Relaxed structures from a DFT study of interstitial Cu at the antiphase boundary on (110) in GaAs (F-43m); after sliding sideways from the ideal structure

They can include metastable forms, forms that only their symmetry keeps from distorting, and reference structures, such as a clean host or a free molecule. Many lattices were held, and may come from another functional. Learned potentials proposed many of the starting structures, and made any amorphous part.

A periodic cell with the fault and a point defect at one site (108 As, 1 Cu and 108 Ga atoms, charge +1), relaxed in r2SCAN:
217
Lattice="0 11.3437 0 -12.0318 0 0 0 0 36.1827" pbc="T T T"
Ga -10.035 2.996 0.928
Ga -6.004 2.996 0.928
Ga -2.004 2.999 0.939
As -8.019 4.398 0.905
As -4.007 4.418 0.933
As -0.001 4.417 0.933
Ga -10.024 8.677 0.943
Ga -6.015 8.677 0.943
Ga -2.003 8.674 0.936
As -8.019 10.097 0.943
As -4.008 10.09 0.931
As 0.001 10.09 0.931
Ga -8.02 5.854 2.846
Ga -8.02 0.166 2.942
Ga -4.001 0.157 2.925
Ga -0.008 0.157 2.925
Ga -4.006 5.839 2.918
Ga -0.003 5.84 2.918
As -10.035 1.577 2.95
As -6.006 1.577 2.95
As -2.005 1.583 2.962
As -10.028 7.253 2.963
As -6.013 7.254 2.963
As -2.005 7.255 2.953
Ga -10.118 3.046 4.91
Ga -5.925 3.046 4.911
As -8.021 4.49 4.921
As -8.021 10.099 4.945
As -4.011 10.085 4.925
As 0 10.085 4.925
Ga -2.006 3.013 4.96
As -3.975 4.474 4.955
As -0.036 4.474 4.955
Ga -10.021 8.678 4.974
Ga -6.022 8.678 4.974
Ga -2.005 8.67 4.963
Cu -8.022 2.369 6.152
As -2.006 1.508 6.94
As -10.101 1.494 6.991
As -5.943 1.493 6.991
As -10.029 7.176 6.956
As -6.016 7.175 6.956
As -2.006 7.179 6.956
Ga -3.942 11.307 7.04
Ga -0.071 11.307 7.039
Ga -8.023 5.723 7.069
Ga -4.009 5.723 7.079
Ga -0.003 5.723 7.079
Ga -8.022 11.313 7.082
Ga -8.023 4.21 8.963
Ga -4.002 4.221 8.968
Ga -0.013 4.221 8.968
Ga -8.024 9.875 9.01
Ga -4.014 9.876 8.983
Ga 0 9.876 8.982
As -10.043 2.765 9.092
As -6.004 2.764 9.093
As -2.008 2.75 9.059
As -10.03 8.426 9.065
As -6.017 8.426 9.065
As -2.007 8.425 9.068
Ga -2.008 1.238 11.038
Ga -10.032 6.906 11.041
Ga -6.017 6.906 11.041
Ga -2.009 6.91 11.047
Ga -10.035 1.238 11.056
Ga -6.014 1.238 11.057
As -8.024 5.498 11.053
As -4.01 5.499 11.062
As -0.007 5.499 11.061
As -8.024 11.18 11.074
As -4.013 11.171 11.061
As -0.004 11.171 11.061
As -10.032 2.681 13.041
As -6.019 2.681 13.042
As -2.01 2.677 13.031
As -10.031 8.348 13.032
As -6.02 8.348 13.032
As -2.01 8.351 13.037
Ga -8.026 4.094 13.063
Ga -4.013 4.095 13.068
Ga -0.006 4.095 13.068
Ga -8.026 9.762 13.072
Ga -4.015 9.763 13.067
Ga -0.004 9.763 13.066
Ga -2.011 1.255 15.048
Ga -10.032 6.927 15.05
Ga -6.021 6.927 15.05
Ga -10.032 1.255 15.055
Ga -6.021 1.255 15.055
As -8.026 5.513 15.054
As -4.015 5.513 15.058
As -0.006 5.513 15.058
Ga -2.011 6.928 15.052
As -8.026 11.184 15.059
As -4.016 11.184 15.055
As -0.005 11.184 15.055
As -10.032 2.675 17.056
As -6.021 2.675 17.056
As -2.011 2.674 17.052
Ga -8.027 4.091 17.055
Ga -4.015 4.091 17.057
Ga -0.006 4.091 17.057
As -10.032 8.347 17.053
As -6.021 8.347 17.053
As -2.011 8.348 17.054
Ga -8.026 9.762 17.059
Ga -4.016 9.763 17.056
Ga -0.005 9.763 17.056
As -8.026 5.511 19.048
As -4.015 5.511 19.05
As -0.005 5.511 19.05
As -4.016 11.183 19.049
As -0.005 11.183 19.049
Ga -10.031 1.255 19.067
Ga -6.021 1.254 19.067
Ga -2.01 1.254 19.064
Ga -10.032 6.926 19.065
Ga -6.021 6.926 19.065
Ga -2.01 6.927 19.066
As -8.026 11.183 19.051
Ga -8.025 4.092 21.046
Ga -4.015 4.092 21.047
Ga -0.004 4.092 21.047
Ga -8.025 9.763 21.048
Ga -4.015 9.763 21.047
Ga -0.004 9.764 21.047
As -10.031 2.677 21.073
As -6.02 2.677 21.073
As -2.009 2.676 21.071
As -10.031 8.348 21.072
As -6.02 8.348 21.072
As -2.009 8.348 21.072
As -8.024 5.498 23.044
As -4.014 5.498 23.045
As -0.003 5.498 23.045
As -8.024 11.17 23.045
As -4.014 11.17 23.044
As -0.003 11.17 23.044
Ga -10.029 1.235 23.071
Ga -6.019 1.235 23.071
Ga -2.008 1.235 23.071
Ga -10.03 6.907 23.071
Ga -6.019 6.907 23.071
Ga -2.008 6.907 23.071
As -10.028 2.759 25.034
As -6.018 2.759 25.034
As -2.007 2.759 25.034
As -10.028 8.431 25.034
As -6.017 8.431 25.034
As -2.007 8.431 25.034
Ga -8.023 4.213 25.138
Ga -4.012 4.213 25.14
Ga -0.002 4.213 25.14
Ga -8.023 9.884 25.14
Ga -4.012 9.885 25.139
Ga -0.002 9.885 25.139
Ga -8.022 0.045 27.028
Ga -4.011 0.046 27.026
Ga -0.001 0.046 27.026
Ga -8.022 5.718 27.025
Ga -4.011 5.717 27.027
Ga 0 5.717 27.027
As -10.027 1.499 27.135
As -6.017 1.499 27.135
As -2.006 1.499 27.135
As -10.027 7.171 27.135
As -6.016 7.171 27.135
As -2.006 7.171 27.135
Ga -10.026 3.023 29.095
Ga -6.015 3.023 29.095
Ga -2.005 3.023 29.096
As -8.02 4.432 29.121
As -4.01 4.432 29.124
As 0.001 4.432 29.124
Ga -10.026 8.696 29.096
Ga -6.015 8.696 29.096
Ga -2.005 8.695 29.095
As -8.02 10.104 29.125
As -4.01 10.104 29.123
As 0 10.104 29.123
Ga -12.03 0.166 31.119
Ga -8.019 0.166 31.121
Ga -4.008 0.166 31.119
As -10.025 1.582 31.096
As -6.014 1.581 31.096
As -2.004 1.583 31.099
Ga -12.03 5.838 31.119
Ga -8.019 5.839 31.114
Ga -4.009 5.838 31.119
As -10.025 7.254 31.098
As -6.014 7.254 31.098
As -2.004 7.253 31.096
Ga -10.025 3.004 33.1
Ga -6.013 3.004 33.1
Ga -2.003 3.004 33.104
As -12.029 4.42 33.121
As -8.019 4.418 33.113
As -4.008 4.42 33.121
Ga -10.024 8.675 33.104
Ga -6.013 8.675 33.104
Ga -2.003 8.673 33.101
As -12.03 10.089 33.118
As -8.019 10.09 33.123
As -4.007 10.089 33.118
Ga -8.019 0.166 35.114
Ga -4.007 0.164 35.109
Ga 0.001 0.164 35.109
As -10.026 1.58 35.112
As -6.012 1.579 35.111
As -2.003 1.582 35.118
Ga -12.029 5.84 35.112
Ga -8.019 5.842 35.098
Ga -4.008 5.84 35.112
As -10.024 7.258 35.121
As -6.014 7.258 35.121
As -2.003 7.255 35.117

A periodic cell with the fault and a point defect at one site (108 As, 1 Cu and 108 Ga atoms, charge +1), relaxed in r2SCAN:
217
Lattice="0 11.3437 0 -12.0318 0 0 0 0 36.1827" pbc="T T T"
Ga -10.029 2.997 0.935
Ga -6.018 2.998 0.942
Ga -2.008 2.997 0.936
As -8.024 4.412 0.934
As -4.012 4.412 0.934
As -0.002 4.412 0.931
Ga -10.028 8.669 0.94
Ga -6.018 8.668 0.938
Ga -2.008 8.669 0.94
As -8.023 10.084 0.932
As -4.014 10.084 0.932
As -0.002 10.083 0.934
Ga -8.022 0.158 2.922
Ga -4.016 0.157 2.922
Ga -0.003 0.158 2.925
As -10.028 1.571 2.949
As -2.01 1.572 2.949
Ga -8.024 5.833 2.923
Ga -4.013 5.833 2.923
Ga -0.003 5.835 2.918
As -6.019 1.576 2.959
As -10.029 7.249 2.958
As -6.019 7.246 2.954
As -2.008 7.249 2.958
Ga -10.025 3.015 4.934
Ga -2.015 3.015 4.935
As -8.024 4.425 4.928
As -4.015 4.425 4.929
As -0.004 4.416 4.916
Ga -10.029 8.691 4.95
Ga -6.02 8.687 4.944
Ga -2.011 8.691 4.95
As -8.022 10.097 4.929
As -4.018 10.097 4.929
As -0.004 10.1 4.936
Ga -6.02 3.015 4.952
As -10.019 1.49 6.9
As -6.021 1.503 6.931
As -2.023 1.49 6.901
As -10.031 7.17 6.925
As -6.02 7.17 6.922
As -2.01 7.17 6.925
Ga -8.017 0.033 7.022
Ga -4.025 0.033 7.022
Ga -0.005 0.043 7.028
Ga -8.027 5.719 7.008
Ga -4.013 5.719 7.008
Ga -0.004 5.722 6.979
Ga -0.005 4.287 8.908
Ga -8.025 9.873 8.909
Ga -4.019 9.873 8.909
Ga -0.006 9.875 8.92
As -6.021 2.745 9.05
As -9.957 2.759 9.003
As -2.084 2.759 9.003
Ga -7.958 4.289 8.951
Ga -4.084 4.289 8.951
As -10.032 8.421 9.034
As -6.022 8.417 9.033
As -2.012 8.421 9.034
Cu -0.003 1.924 9.889
Ga -6.02 1.24 11.029
As -0.006 5.501 11.046
Ga -10.037 6.92 11.017
Ga -6.022 6.928 11.026
Ga -2.006 6.921 11.017
As -7.988 11.12 11.035
As -4.052 11.12 11.034
Ga -9.934 1.206 11.083
Ga -2.106 1.206 11.082
As -8.027 5.513 11.065
As -4.017 5.514 11.065
As -0.005 11.111 11.066
As -10.02 2.678 13.041
As -6.02 2.673 13.026
As -2.021 2.678 13.04
Ga -0.005 4.088 13.048
As -10.03 8.346 13.026
As -6.02 8.343 13.037
As -2.011 8.347 13.026
Ga -8.016 4.1 13.065
Ga -4.025 4.1 13.065
Ga -0.004 9.749 13.141
Ga -8.022 9.758 13.073
Ga -4.019 9.759 13.073
As -0.004 5.502 15.045
Ga -10.032 6.923 15.047
Ga -2.008 6.923 15.047
Ga -10.02 1.261 15.064
Ga -6.02 1.259 15.05
Ga -2.02 1.261 15.063
As -8.024 5.511 15.058
As -4.015 5.511 15.058
Ga -6.02 6.926 15.055
As -8.022 11.183 15.056
As -4.017 11.183 15.056
As -0.004 11.203 15.083
As -10.027 2.678 17.062
As -6.018 2.675 17.053
As -2.009 2.678 17.062
Ga -8.022 4.093 17.063
Ga -4.014 4.093 17.063
Ga -0.002 4.092 17.058
As -10.029 8.343 17.05
As -6.018 8.347 17.055
As -2.008 8.343 17.05
Ga -8.024 9.761 17.06
Ga -4.013 9.761 17.06
Ga -0.003 9.759 17.073
As -0.002 5.512 19.048
As -8.023 11.182 19.05
Ga -10.027 1.254 19.073
Ga -6.017 1.254 19.068
Ga -2.008 1.254 19.073
As -8.022 5.513 19.053
As -4.013 5.513 19.052
Ga -10.028 6.926 19.068
Ga -6.017 6.929 19.071
Ga -2.007 6.926 19.068
As -4.012 11.182 19.05
As -0.001 11.183 19.058
Ga -0.001 4.092 21.05
As -10.027 2.677 21.076
As -6.016 2.676 21.073
As -2.006 2.677 21.076
Ga -8.021 4.092 21.052
Ga -4.011 4.092 21.052
As -10.027 8.348 21.074
As -6.016 8.349 21.076
As -2.006 8.348 21.074
Ga -8.022 9.764 21.052
Ga -4.011 9.764 21.052
Ga -0.001 9.762 21.056
As -8.02 5.497 23.048
As -4.01 5.497 23.048
As 0.001 5.497 23.046
As -8.02 11.17 23.047
As -4.01 11.17 23.047
As 0.001 11.169 23.05
Ga -10.026 1.234 23.077
Ga -6.015 1.235 23.075
Ga -2.004 1.234 23.077
Ga -10.025 6.906 23.075
Ga -6.015 6.906 23.077
Ga -2.005 6.906 23.075
As -10.025 2.758 25.037
As -6.014 2.757 25.037
As -2.004 2.758 25.037
As -10.025 8.429 25.037
As -6.014 8.43 25.037
As -2.004 8.429 25.037
Ga -12.03 4.212 25.143
Ga -8.02 4.211 25.145
Ga -4.009 4.211 25.145
Ga -12.03 9.882 25.146
Ga -8.02 9.884 25.144
Ga -4.009 9.883 25.144
Ga -12.03 0.043 27.033
Ga -8.019 0.043 27.032
Ga -4.009 0.043 27.032
Ga -12.03 5.715 27.031
Ga -8.019 5.715 27.032
Ga -4.009 5.715 27.033
As -10.025 1.497 27.137
As -6.014 1.497 27.137
As -2.003 1.497 27.138
As -10.025 7.168 27.137
As -6.014 7.169 27.138
As -2.004 7.169 27.137
Ga -10.025 3.02 29.101
Ga -6.014 3.02 29.102
Ga -2.004 3.02 29.101
As -12.03 4.429 29.126
As -8.02 4.428 29.127
As -4.009 4.428 29.127
Ga -10.025 8.691 29.101
Ga -6.014 8.692 29.101
Ga -2.004 8.691 29.102
As -12.03 10.1 29.127
As -8.02 10.1 29.126
As -4.009 10.1 29.126
Ga -8.021 0.162 31.124
Ga -4.011 0.162 31.124
Ga 0 0.162 31.125
As -10.026 1.577 31.099
As -6.016 1.577 31.1
As -2.005 1.577 31.099
Ga -8.021 5.834 31.125
Ga -4.011 5.834 31.125
Ga 0 5.834 31.124
As -10.026 7.249 31.1
As -6.016 7.249 31.099
As -2.005 7.249 31.1
Ga -10.027 2.998 33.106
Ga -6.016 2.998 33.108
Ga -2.006 2.998 33.106
As -8.022 4.413 33.122
As -4.011 4.413 33.122
As -0.001 4.413 33.121
Ga -10.027 8.67 33.108
Ga -6.016 8.67 33.107
Ga -2.006 8.67 33.108
As -8.022 10.085 33.122
As -4.011 10.085 33.121
As 0 10.084 33.123
Ga -8.022 0.161 35.114
Ga -4.012 0.161 35.114
Ga -0.001 0.161 35.115
As -10.028 1.577 35.117
As -6.017 1.578 35.121
As -2.007 1.577 35.117
Ga -8.022 5.833 35.115
Ga -4.012 5.833 35.115
Ga -0.001 5.833 35.113
As -10.028 7.249 35.12
As -6.017 7.249 35.118
As -2.007 7.249 35.12

A periodic cell with the fault and a point defect at one site (108 As, 1 Cu and 108 Ga atoms, charge +1), relaxed in r2SCAN:
217
Lattice="0 11.3437 0 -12.0318 0 0 0 0 36.1827" pbc="T T T"
Ga -10.02 3.006 0.922
Ga -6.011 2.998 0.94
Ga -2.008 2.999 0.944
As -12.029 4.415 0.926
As -8.015 4.418 0.932
As -4.009 4.418 0.934
Ga -10.018 8.683 0.933
Ga -6.009 8.672 0.938
Ga -2.008 8.674 0.936
As -8.012 10.092 0.928
As -4.009 10.092 0.934
As 0 10.087 0.932
Ga -0.023 0.146 2.931
Ga -8.004 0.152 2.927
Ga -4.013 0.153 2.935
As -10.033 1.545 2.918
Ga -8.002 5.842 2.917
Ga -4.006 5.831 2.927
Ga -12.004 5.896 2.864
As -6.012 1.579 2.961
As -2.012 1.577 2.963
As -9.996 7.276 2.961
As -6.002 7.259 2.96
As -2.006 7.258 2.959
Ga -9.97 3.011 4.843
As -8.001 4.445 4.928
As -4.014 4.439 4.94
As -0.03 4.468 4.884
As -8.013 10.103 4.941
As -0.005 10.101 4.946
Ga -6.006 3.018 4.952
Ga -2.024 3.015 4.957
Ga -10.026 8.703 4.968
Ga -6.01 8.683 4.967
Ga -2.006 8.69 4.96
As -4.009 10.103 4.951
As -9.992 1.429 6.949
As -5.98 1.521 6.939
As -1.986 1.516 6.949
As -10.028 7.19 6.948
As -6.036 7.167 6.943
Ga -7.92 0.011 7.049
Cu -11.14 3.548 6.967
Ga -8.039 5.701 7.049
As -2.062 7.179 6.954
Ga -3.991 0.043 7.05
Ga -0.01 0.017 7.055
Ga -4.048 5.689 7.054
Ga -0.043 5.812 7.053
Ga -4.017 9.894 8.95
Ga -8.025 4.216 8.956
Ga -4.039 4.215 8.961
Ga -8.014 9.886 8.964
Ga -0.01 9.88 8.958
As -10.018 2.737 9.121
As -2.046 2.745 9.076
As -6.031 2.75 9.06
Ga -0.079 4.238 9.07
As -10.024 8.444 9.053
As -6.015 8.422 9.05
As -2.018 8.431 9.063
Ga -6.027 1.236 11.037
Ga -2.028 1.225 11.049
Ga -9.998 6.933 11.028
Ga -6.015 6.913 11.032
Ga -2.033 6.924 11.039
Ga -10.051 1.188 11.086
As -12.027 5.55 11.089
As -8.017 5.498 11.05
As -4.017 5.494 11.055
As -8.025 11.16 11.059
As -4.03 11.16 11.054
As -0.029 11.15 11.058
As -10.032 2.677 13.036
As -6.023 2.675 13.029
As -2.016 2.676 13.03
As -10.031 8.35 13.033
As -6.022 8.342 13.032
As -2.02 8.348 13.039
Ga -8.024 4.094 13.059
Ga -4.02 4.093 13.063
Ga -0.009 4.085 13.067
Ga -8.023 9.76 13.068
Ga -4.024 9.765 13.066
Ga -0.012 9.755 13.069
Ga -6.023 1.256 15.048
Ga -2.011 1.253 15.049
Ga -10.033 6.923 15.047
Ga -6.024 6.922 15.048
Ga -10.033 1.253 15.054
As -8.029 5.507 15.053
As -4.02 5.506 15.056
As -0.009 5.51 15.053
Ga -2.017 6.922 15.051
As -8.026 11.182 15.055
As -4.018 11.184 15.055
As -0.006 11.181 15.054
As -10.033 8.343 17.05
As -10.033 2.672 17.055
As -6.022 2.672 17.053
As -2.011 2.671 17.052
Ga -8.027 4.088 17.056
Ga -4.016 4.086 17.058
Ga -0.006 4.088 17.056
As -6.022 8.343 17.05
As -2.012 8.344 17.052
Ga -8.027 9.759 17.056
Ga -4.017 9.761 17.055
Ga -0.006 9.759 17.056
As -8.027 5.509 19.047
As -4.017 5.509 19.048
As -0.006 5.51 19.047
As -8.027 11.179 19.048
As -4.017 11.18 19.048
As -0.006 11.18 19.048
Ga -10.033 1.251 19.067
Ga -6.023 1.251 19.065
Ga -2.011 1.251 19.065
Ga -10.033 6.924 19.064
Ga -6.022 6.924 19.064
Ga -2.012 6.925 19.065
Ga -8.026 4.09 21.046
Ga -4.016 4.089 21.047
Ga -0.005 4.09 21.046
Ga -8.026 9.761 21.047
Ga -4.016 9.761 21.047
Ga -0.005 9.761 21.047
As -10.031 2.674 21.071
As -6.021 2.674 21.071
As -2.01 2.674 21.071
As -10.032 8.346 21.071
As -6.021 8.346 21.071
As -2.011 8.346 21.072
As -8.025 5.496 23.044
As -4.014 5.496 23.044
As -0.004 5.496 23.044
As -8.025 11.167 23.044
As -4.014 11.168 23.044
As -0.004 11.168 23.044
Ga -10.03 1.232 23.071
Ga -6.02 1.233 23.071
Ga -2.009 1.233 23.071
Ga -10.03 6.904 23.071
Ga -6.019 6.904 23.071
Ga -2.009 6.904 23.071
As -10.028 2.757 25.033
As -6.018 2.757 25.034
As -2.007 2.756 25.034
As -10.028 8.429 25.034
As -6.018 8.429 25.034
As -2.007 8.429 25.034
Ga -8.023 4.211 25.14
Ga -4.013 4.21 25.14
Ga -0.002 4.21 25.139
Ga -8.023 9.882 25.14
Ga -4.013 9.883 25.14
Ga -0.002 9.882 25.14
Ga -8.023 0.043 27.027
Ga -4.012 0.043 27.028
Ga -0.001 0.043 27.028
Ga -8.023 5.715 27.027
Ga -4.012 5.715 27.028
Ga -0.002 5.715 27.026
As -10.028 1.497 27.134
As -6.017 1.497 27.135
As -2.007 1.497 27.135
As -10.028 7.169 27.135
As -6.017 7.169 27.135
As -2.007 7.169 27.135
Ga -10.026 3.021 29.095
Ga -6.016 3.021 29.096
Ga -2.005 3.021 29.097
As -8.021 4.43 29.124
As -4.01 4.43 29.124
As 0 4.43 29.122
Ga -10.026 8.693 29.096
Ga -6.015 8.692 29.097
Ga -2.005 8.693 29.096
As -8.021 10.101 29.123
As -4.011 10.102 29.124
As 0 10.102 29.124
Ga -8.02 0.164 31.12
Ga -4.01 0.164 31.121
Ga 0 0.164 31.121
As -10.026 1.578 31.095
As -6.015 1.579 31.097
As -2.005 1.579 31.098
Ga -8.021 5.837 31.12
Ga -4.01 5.836 31.12
Ga 0 5.837 31.117
As -10.026 7.252 31.098
As -6.015 7.252 31.098
As -2.005 7.252 31.097
Ga -10.025 3.002 33.098
Ga -6.015 3.003 33.102
Ga -2.005 3.002 33.104
As -8.02 4.417 33.119
As -4.009 4.417 33.12
As 0.001 4.417 33.117
Ga -10.026 8.674 33.103
Ga -6.014 8.673 33.104
Ga -2.005 8.673 33.104
As -8.02 10.088 33.121
As -4.01 10.09 33.123
As 0 10.088 33.122
Ga -8.016 0.168 35.109
Ga -4.009 0.167 35.113
Ga 0 0.167 35.113
As -10.024 1.581 35.11
As -6.013 1.585 35.117
As -2.003 1.585 35.121
Ga -8.019 5.838 35.11
Ga -4.01 5.836 35.112
Ga 0.001 5.839 35.105
As -10.025 7.255 35.119
As -6.014 7.253 35.118
As -2.005 7.253 35.118

A periodic cell with the fault and a point defect at one site (108 As, 1 Cu and 108 Ga atoms, charge +1), relaxed in r2SCAN:
217
Lattice="0 11.3437 0 -12.0318 0 0 0 0 36.1827" pbc="T T T"
Ga -10.008 3.006 0.918
Ga -6.014 2.993 0.94
Ga -2.022 3.006 0.918
As -12.03 4.409 0.948
As -8.01 4.423 0.932
As -4.019 4.423 0.932
Ga -10.016 8.662 0.94
Ga -6.014 8.663 0.939
Ga -2.012 8.662 0.94
As -12.03 10.071 0.891
As -8.018 10.085 0.93
As -4.011 10.085 0.93
Ga -12.031 0.062 2.905
As -9.953 1.559 2.933
As -2.077 1.56 2.934
Ga -8.018 5.844 2.921
Ga -4.013 5.844 2.921
Ga 0.001 5.861 2.923
Ga -7.953 0.08 2.969
Ga -4.076 0.08 2.969
As -6.015 1.584 2.975
As -10.021 7.261 2.965
As -6.015 7.261 2.967
As -2.01 7.261 2.965
Cu -12.03 2.437 3.77
As -7.987 4.47 4.948
As -4.046 4.47 4.947
Ga -9.937 3.045 5.037
Ga -6.016 3.009 4.988
Ga -2.095 3.045 5.037
As -0.001 4.512 4.983
Ga -10.03 8.675 4.982
Ga -6.016 8.663 4.995
Ga -2.002 8.675 4.982
As -8.019 10.079 4.988
As -4.013 10.079 4.988
As 0 10.092 4.958
As -10.019 1.5 6.966
As -6.017 1.504 6.958
As -2.015 1.5 6.966
As -10.025 7.172 6.96
As -6.017 7.167 6.971
As -2.009 7.172 6.96
Ga -8.013 0.041 7.078
Ga -4.02 0.041 7.078
Ga -0.001 0.049 7.054
Ga -8.021 5.715 7.078
Ga -4.013 5.714 7.078
Ga -0.001 5.734 7.161
Ga -8.021 4.214 8.966
Ga -4.015 4.213 8.966
Ga -0.002 4.183 9
Ga -8.021 9.888 8.971
Ga -4.015 9.888 8.971
Ga -0.002 9.894 8.956
As -10.02 2.751 9.074
As -6.018 2.757 9.066
As -2.016 2.751 9.074
As -10.029 8.437 9.062
As -6.018 8.433 9.069
As -2.006 8.436 9.062
Ga -10.028 1.231 11.047
Ga -6.019 1.238 11.041
Ga -2.01 1.231 11.047
Ga -10.029 6.913 11.036
Ga -6.019 6.91 11.04
Ga -2.009 6.912 11.036
As -8.025 5.502 11.054
As -4.013 5.502 11.054
As -0.003 5.502 11.065
As -8.023 11.17 11.062
As -4.016 11.17 11.062
As -0.003 11.17 11.053
As -10.031 2.681 13.032
As -6.021 2.683 13.029
As -2.01 2.681 13.032
As -6.02 8.349 13.033
As -10.031 8.351 13.03
As -2.01 8.351 13.03
Ga -8.026 4.097 13.061
Ga -4.015 4.097 13.061
Ga -0.005 4.095 13.07
Ga -8.025 9.765 13.066
Ga -4.016 9.765 13.066
Ga -0.005 9.765 13.06
Ga -10.031 1.258 15.047
Ga -6.021 1.26 15.045
Ga -2.011 1.259 15.047
Ga -10.031 6.93 15.047
Ga -6.021 6.929 15.048
Ga -2.01 6.93 15.046
As -8.027 5.515 15.053
As -4.015 5.515 15.053
As -0.005 5.516 15.058
As -8.026 11.187 15.054
As -4.016 11.188 15.054
As -0.005 11.187 15.05
As -6.021 2.679 17.05
As -10.031 8.351 17.05
As -2.01 8.351 17.05
As -10.032 2.678 17.051
As -2.01 2.679 17.051
Ga -8.026 4.094 17.053
Ga -4.015 4.095 17.053
Ga -0.005 4.094 17.056
As -6.02 8.351 17.051
Ga -8.025 9.767 17.054
Ga -4.016 9.767 17.054
Ga -0.005 9.767 17.051
As -8.026 5.515 19.046
As -4.015 5.516 19.046
As -0.004 5.516 19.049
As -8.025 11.187 19.048
As -4.015 11.187 19.047
As -0.004 11.187 19.045
Ga -10.031 1.258 19.061
Ga -6.02 1.259 19.061
Ga -2.009 1.259 19.061
Ga -10.031 6.931 19.061
Ga -6.02 6.931 19.062
Ga -2.01 6.931 19.061
Ga -8.025 4.096 21.043
Ga -4.014 4.096 21.043
Ga -0.004 4.096 21.045
Ga -8.025 9.768 21.044
Ga -4.014 9.768 21.044
Ga -0.004 9.768 21.042
As -10.03 2.681 21.07
As -6.019 2.681 21.07
As -2.009 2.681 21.07
As -10.03 8.353 21.069
As -6.02 8.353 21.07
As -2.009 8.353 21.07
As -8.024 5.502 23.042
As -4.014 5.502 23.042
As -0.003 5.502 23.043
As -8.024 11.174 23.043
As -4.013 11.174 23.043
As -0.003 11.173 23.041
Ga -10.029 1.239 23.067
Ga -6.019 1.239 23.067
Ga -2.008 1.239 23.067
Ga -10.029 6.911 23.067
Ga -6.019 6.911 23.067
Ga -2.008 6.911 23.067
As -10.028 2.763 25.031
As -6.017 2.762 25.032
As -2.007 2.763 25.031
As -10.028 8.434 25.032
As -6.018 8.434 25.031
As -2.007 8.434 25.032
Ga -8.023 4.216 25.135
Ga -4.012 4.216 25.135
Ga -0.001 4.216 25.137
Ga -8.023 9.888 25.136
Ga -4.012 9.888 25.136
Ga -0.002 9.888 25.135
Ga -8.021 0.049 27.024
Ga -4.01 0.049 27.024
Ga 0 0.049 27.021
Ga -8.02 5.721 27.022
Ga -4.011 5.72 27.022
Ga 0 5.72 27.024
As -10.026 1.502 27.131
As -6.015 1.502 27.133
As -2.005 1.503 27.131
As -10.026 7.174 27.132
As -6.015 7.174 27.132
As -2.005 7.174 27.133
Ga -10.024 3.026 29.09
Ga -6.014 3.025 29.093
Ga -2.004 3.026 29.09
As -12.03 4.434 29.123
As -8.019 4.434 29.12
As -4.009 4.434 29.12
Ga -10.024 8.697 29.092
Ga -6.014 8.698 29.092
Ga -2.004 8.697 29.093
As -12.03 10.105 29.118
As -8.02 10.106 29.122
As -4.009 10.106 29.122
Ga -12.029 0.167 31.112
Ga -8.019 0.166 31.118
Ga -4.007 0.166 31.118
As -10.024 1.582 31.091
As -6.013 1.581 31.096
As -2.003 1.582 31.091
Ga -12.029 5.841 31.118
Ga -8.018 5.84 31.115
Ga -4.009 5.841 31.115
As -10.023 7.255 31.096
As -6.013 7.257 31.095
As -2.003 7.255 31.096
Ga -10.022 3.006 33.092
Ga -6.013 3.003 33.098
Ga -2.004 3.006 33.092
As -12.029 4.418 33.12
As -8.017 4.419 33.115
As -4.009 4.419 33.114
Ga -10.023 8.672 33.103
Ga -6.013 8.676 33.1
Ga -2.002 8.673 33.103
As -12.029 10.089 33.112
As -8.019 10.09 33.121
As -4.007 10.09 33.121
Ga -12.029 0.177 35.091
Ga -8.016 0.168 35.11
Ga -4.011 0.168 35.11
As -10.021 1.584 35.105
As -6.013 1.585 35.116
As -2.006 1.584 35.105
Ga -12.029 5.833 35.115
Ga -8.015 5.836 35.106
Ga -4.012 5.836 35.105
As -10.023 7.248 35.118
As -2.004 7.249 35.118
As -6.013 7.255 35.113
